Relaxed structures from a DFT study of BH3 adsorbed on bare anatase TiO2(101)

They can include metastable forms and reference structures, such as a clean host or a free molecule. Learned potentials proposed many of the starting structures, and made any amorphous part.

A slab (BH3O96Ti48), relaxed in r2SCAN+rVV10 with the first 36 atoms held:
148
Lattice="11.3252 0 0 0 10.2475 0 0 0 30" pbc="T T F"
O 3.773 1.525 5
O 7.548 1.525 5
O 11.323 1.525 5
O 1.885 6.649 5
O 5.661 6.649 5
O 9.436 6.649 5
O 1.886 3.627 5.66
O 5.661 3.627 5.66
O 9.436 3.627 5.66
O 3.773 8.751 5.66
O 7.548 8.751 5.66
O 11.323 8.751 5.66
Ti 3.774 3.12 5.878
Ti 7.549 3.12 5.878
Ti 11.324 3.12 5.878
Ti 1.886 8.243 5.878
Ti 5.661 8.243 5.878
Ti 9.436 8.243 5.878
Ti 3.773 0.345 6.408
Ti 7.548 0.345 6.408
Ti 11.323 0.345 6.408
O 3.773 5.083 6.402
O 7.548 5.083 6.402
O 11.323 5.083 6.402
Ti 1.885 5.469 6.408
Ti 5.66 5.469 6.408
Ti 9.435 5.469 6.408
O 1.886 10.207 6.402
O 5.661 10.207 6.402
O 9.436 10.207 6.402
O 3.773 2.171 7.378
O 7.549 2.171 7.378
O 11.324 2.171 7.378
O 1.886 7.295 7.378
O 5.661 7.295 7.378
O 9.436 7.295 7.378
O 7.548 10.165 8.45
O 1.886 5.036 8.456
O 5.659 5.039 8.451
O 9.437 5.039 8.451
O 3.773 10.165 8.451
O 11.323 10.165 8.451
Ti -0.001 1.67 9.321
Ti 3.773 1.67 9.321
Ti 7.548 1.67 9.32
Ti 1.886 6.787 9.318
Ti 5.661 6.793 9.321
Ti 9.436 6.793 9.321
O 1.886 2.071 9.371
O 5.66 2.07 9.37
O 9.436 2.07 9.37
O -0.001 7.191 9.371
O 3.772 7.191 9.372
O 7.548 7.193 9.369
O -0.001 3.564 9.949
O 3.772 3.564 9.949
O 7.548 3.565 9.946
O 1.886 8.688 9.939
O 5.66 8.689 9.94
O 9.437 8.689 9.94
Ti 1.886 3.946 10.007
Ti 5.66 3.951 9.991
Ti 9.436 3.951 9.992
Ti 0 9.074 9.99
Ti 3.771 9.074 9.99
Ti 7.548 9.074 9.988
O 0.004 0.611 10.846
O 3.768 0.611 10.846
O 7.548 0.609 10.842
O 1.886 5.729 10.846
O 5.663 5.732 10.843
O 9.434 5.732 10.843
O 1.886 3.521 11.986
O 5.656 3.527 11.96
O 9.441 3.527 11.96
O 0 8.655 11.955
O 3.772 8.655 11.955
O 7.548 8.652 11.955
Ti 3.773 0.191 12.811
Ti 7.548 0.189 12.809
Ti 11.323 0.192 12.811
Ti 1.886 5.306 12.805
Ti 5.662 5.312 12.812
Ti 9.436 5.311 12.812
O 1.886 0.582 12.878
O 5.659 0.577 12.858
O 9.437 0.577 12.858
O 3.773 5.698 12.856
O 7.548 5.696 12.859
O 11.324 5.697 12.856
O 7.548 2.07 13.427
O 1.886 7.194 13.43
O 5.662 7.192 13.429
O 9.435 7.192 13.429
O 3.773 2.065 13.461
O 11.324 2.066 13.46
Ti 1.886 2.459 13.538
Ti 5.662 2.47 13.487
Ti 9.434 2.47 13.487
Ti 0.001 7.59 13.475
Ti 3.771 7.59 13.475
Ti 7.549 7.594 13.48
O 3.774 9.344 14.345
O 7.548 9.346 14.345
O 11.323 9.344 14.344
O 1.886 4.25 14.365
O 5.66 4.226 14.351
O 9.436 4.226 14.35
O 5.685 1.976 15.431
O 9.413 1.975 15.431
O 3.78 7.096 15.423
O 7.548 7.093 15.429
O 11.317 7.097 15.422
O 1.885 2.019 15.495
Ti 1.886 3.8 16.35
Ti 5.66 3.807 16.392
Ti 9.437 3.807 16.392
O 3.774 4.196 16.386
O 7.548 4.194 16.388
O 11.322 4.197 16.383
Ti 3.801 8.923 16.376
Ti 7.548 8.916 16.392
Ti 11.294 8.924 16.377
O 1.886 9.337 16.381
O 5.668 9.309 16.374
O 9.428 9.309 16.373
Ti 5.672 1.033 16.934
Ti 9.424 1.033 16.934
Ti 7.548 6.145 16.931
Ti 0.002 6.151 16.927
Ti 3.769 6.151 16.927
Ti 1.887 0.926 17.001
O 3.791 0.525 17.114
O 11.305 0.524 17.115
O 1.885 5.658 17.129
O 7.548 0.511 17.163
O 5.66 5.646 17.151
O 9.436 5.646 17.151
O 5.661 2.629 17.802
O 9.437 2.63 17.801
O 7.548 7.749 17.802
O 3.777 7.76 17.789
O 11.319 7.76 17.789
O 1.883 2.719 17.866
H 1.89 0.785 18.888
B 1.892 2.05 19.194
H 0.857 2.212 19.786
H 2.935 2.214 19.773
